Relaxed structures: Im-3m Ta(110) on I41/a BaMoO4(001)

12 cells of Ta(110) on 3 of BaMoO4(001), with [1-1-1] along [100]; the film is strained by +3.9% and −2.1% in the plane and −1.0% along its normal. The learned potential PET-MAD placed the film on the substrate, for up to three pairs of terminations. DFT then relaxed up to 6 Å on each side of the interface, with the rest of the substrate held and the rest of the film rigid, and the same atoms of each slab alone.

The interface (Ba18Mo18O72Ta60), relaxed in r2SCAN+rVV10:
168
Lattice="5.5882 0 0 0 16.7646 0 0 0 43.2" pbc="T T F"
O 4.354 2.029 7.129
O 1.219 3.564 7.128
O 4.354 7.617 7.129
O 1.219 9.152 7.128
O 4.354 13.205 7.129
O 1.219 14.741 7.128
Ba 2.793 -0.001 8.065
Mo 5.584 2.792 8.12
Ba 2.793 5.587 8.065
Mo 5.584 8.38 8.12
Ba 2.793 11.176 8.065
Mo 5.584 13.969 8.12
O 0.779 1.482 9.058
O 4.805 4.098 9.067
O 0.779 7.07 9.058
O 4.805 9.687 9.067
O 0.779 12.658 9.058
O 4.805 15.275 9.067
O 3.495 1.492 10.229
O 2.093 4.094 10.23
O 3.495 7.08 10.229
O 2.093 9.683 10.23
O 3.495 12.669 10.229
O 2.093 15.271 10.23
Ba 5.588 0.001 11.209
Mo 2.795 2.794 11.212
Ba 5.588 5.589 11.209
Mo 2.795 8.382 11.212
Ba 5.588 11.177 11.209
Mo 2.795 13.97 11.212
O 1.496 2.102 12.203
O 4.093 3.486 12.203
O 1.496 7.69 12.203
O 4.093 9.074 12.203
O 1.496 13.278 12.203
O 4.093 14.663 12.203
O 4.093 0.692 13.374
O 1.496 4.896 13.374
O 4.093 6.28 13.374
O 1.496 10.484 13.374
O 4.093 11.868 13.374
O 1.496 16.073 13.374
Mo 2.794 0 14.367
Ba 0 2.794 14.367
Mo 2.794 5.588 14.367
Ba 0 8.382 14.367
Mo 2.794 11.176 14.367
Ba 0 13.97 14.367
O 2.102 1.299 15.359
O 3.486 4.29 15.359
O 2.102 6.887 15.359
O 3.486 9.878 15.359
O 2.102 12.475 15.359
O 3.486 15.466 15.359
O 4.896 1.299 16.53
O 0.692 4.29 16.53
O 4.896 6.887 16.53
O 0.692 9.878 16.53
O 4.896 12.475 16.53
O 0.692 15.466 16.53
Mo 0 0 17.523
Ba 2.794 2.794 17.523
Mo 0 5.588 17.523
Ba 2.794 8.382 17.523
Mo 0 11.176 17.523
Ba 2.794 13.97 17.523
O 1.299 0.692 18.515
O 4.29 4.896 18.515
O 1.299 6.28 18.515
O 4.29 10.484 18.515
O 1.299 11.868 18.515
O 4.29 16.073 18.515
O 4.29 2.102 19.687
O 1.299 3.486 19.687
O 4.29 7.69 19.687
O 1.299 9.074 19.687
O 4.29 13.278 19.687
O 1.299 14.663 19.687
Mo 0.012 2.783 20.648
Mo 5.57 8.405 20.686
Ba 2.725 11.057 20.731
Mo 5.586 13.98 20.657
Ba 2.75 16.657 20.73
Ba 2.781 5.611 20.815
O 0.723 1.477 21.619
O 0.702 7.107 21.645
O 4.922 9.781 21.6
O 4.902 15.293 21.615
O 4.905 4.05 21.659
O 0.708 12.699 21.654
O 3.689 7.306 22.854
O 1.895 9.642 23.161
O 2.171 15.329 23.196
O 2.21 4.179 23.346
Ba 0.053 0.085 23.75
Ba 5.417 5.562 23.77
Ba 0.064 11.47 23.87
Mo 2.852 8.399 23.998
Mo 2.812 14.27 24.539
O 3.18 12.361 24.584
O 1.673 7.076 24.664
O 4.282 9.438 24.654
O 4.639 14.696 24.706
Mo 2.477 3.13 24.782
O 3.416 1.361 24.922
O 0.881 2.062 25.323
O 4.374 3.795 25.4
O 1.225 13.39 25.728
Ta 2.056 6.883 26.617
Ta 4.018 9.471 26.641
Ta 2.982 12.104 26.621
Ta 0.369 3.639 26.699
Ta 4.698 15.025 26.709
Ta 3.684 0.882 26.787
Ta 0.883 0.841 26.979
Ta 3.145 4.252 27.011
Ta 1.983 14.966 26.965
Ta 1.242 9.573 27.073
Ta 0.178 12.233 27.087
Ta 4.822 6.784 27.187
Ta 2.034 2.466 29.116
Ta 4.84 2.466 29.081
Ta 1.138 5.272 29.086
Ta 0.226 8.118 29.225
Ta 3.011 8.114 29.157
Ta 4.832 10.838 29.238
Ta 2.04 10.874 29.247
Ta 3.861 13.622 29.169
Ta 3.932 5.323 29.286
Ta 1.055 13.614 29.293
Ta 0.103 16.387 29.276
Ta 2.9 16.435 29.251
Ta 1.103 1.082 31.506
Ta 3.897 1.082 31.506
Ta 0.172 3.876 31.506
Ta 2.966 3.876 31.506
Ta 2.035 6.67 31.506
Ta 4.829 6.67 31.506
Ta 1.103 9.464 31.506
Ta 3.897 9.464 31.506
Ta 0.172 12.258 31.506
Ta 2.966 12.258 31.506
Ta 2.035 15.052 31.506
Ta 4.829 15.052 31.506
Ta 2.039 2.478 33.85
Ta 4.833 2.478 33.85
Ta 1.107 5.272 33.85
Ta 3.901 5.272 33.85
Ta 0.176 8.066 33.85
Ta 2.97 8.066 33.85
Ta 2.039 10.86 33.85
Ta 4.833 10.86 33.85
Ta 1.107 13.654 33.85
Ta 3.901 13.654 33.85
Ta 0.176 16.448 33.85
Ta 2.97 16.448 33.85
Ta 1.112 1.08 36.028
Ta 3.906 1.08 36.028
Ta 0.181 3.874 36.028
Ta 2.975 3.874 36.028
Ta 2.043 6.668 36.028
Ta 4.838 6.668 36.028
Ta 1.112 9.463 36.028
Ta 3.906 9.463 36.028
Ta 0.181 12.257 36.028
Ta 2.975 12.257 36.028
Ta 2.043 15.051 36.028
Ta 4.838 15.051 36.028

The strained slab of Im-3m Ta(110) alone (Ta60), relaxed in r2SCAN+rVV10:
60
Lattice="5.5882 0 0 0 16.7646 0 0 0 22.4" pbc="T T F"
Ta 1.11 1.061 6.68
Ta 3.904 1.061 6.68
Ta 0.179 3.855 6.68
Ta 2.973 3.855 6.68
Ta 2.041 6.649 6.68
Ta 4.835 6.649 6.68
Ta 1.11 9.443 6.68
Ta 3.904 9.443 6.68
Ta 0.179 12.237 6.68
Ta 2.973 12.237 6.68
Ta 2.041 15.031 6.68
Ta 4.835 15.031 6.68
Ta 2.041 2.458 8.88
Ta 4.835 2.458 8.88
Ta 1.11 5.252 8.88
Ta 3.904 5.252 8.88
Ta 0.179 8.046 8.88
Ta 2.973 8.046 8.88
Ta 2.041 10.84 8.88
Ta 4.835 10.84 8.88
Ta 1.11 13.634 8.88
Ta 3.904 13.634 8.88
Ta 0.179 16.429 8.88
Ta 2.973 16.429 8.88
Ta 1.109 1.061 11.197
Ta 3.904 1.061 11.197
Ta 0.178 3.855 11.197
Ta 2.972 3.855 11.197
Ta 2.041 6.649 11.197
Ta 4.835 6.649 11.197
Ta 1.109 9.444 11.197
Ta 3.904 9.444 11.197
Ta 0.178 12.238 11.197
Ta 2.972 12.238 11.197
Ta 2.041 15.032 11.197
Ta 4.835 15.032 11.197
Ta 2.045 2.457 13.54
Ta 4.839 2.457 13.54
Ta 1.114 5.251 13.54
Ta 3.908 5.251 13.54
Ta 0.182 8.045 13.54
Ta 2.977 8.045 13.54
Ta 2.045 10.839 13.54
Ta 4.839 10.839 13.54
Ta 1.114 13.633 13.54
Ta 3.908 13.633 13.54
Ta 0.182 16.428 13.54
Ta 2.977 16.428 13.54
Ta 1.119 1.06 15.718
Ta 3.913 1.06 15.718
Ta 0.187 3.854 15.718
Ta 2.981 3.854 15.718
Ta 2.05 6.648 15.718
Ta 4.844 6.648 15.718
Ta 1.119 9.442 15.718
Ta 3.913 9.442 15.718
Ta 0.187 12.236 15.718
Ta 2.981 12.236 15.718
Ta 2.05 15.03 15.718
Ta 4.844 15.03 15.718
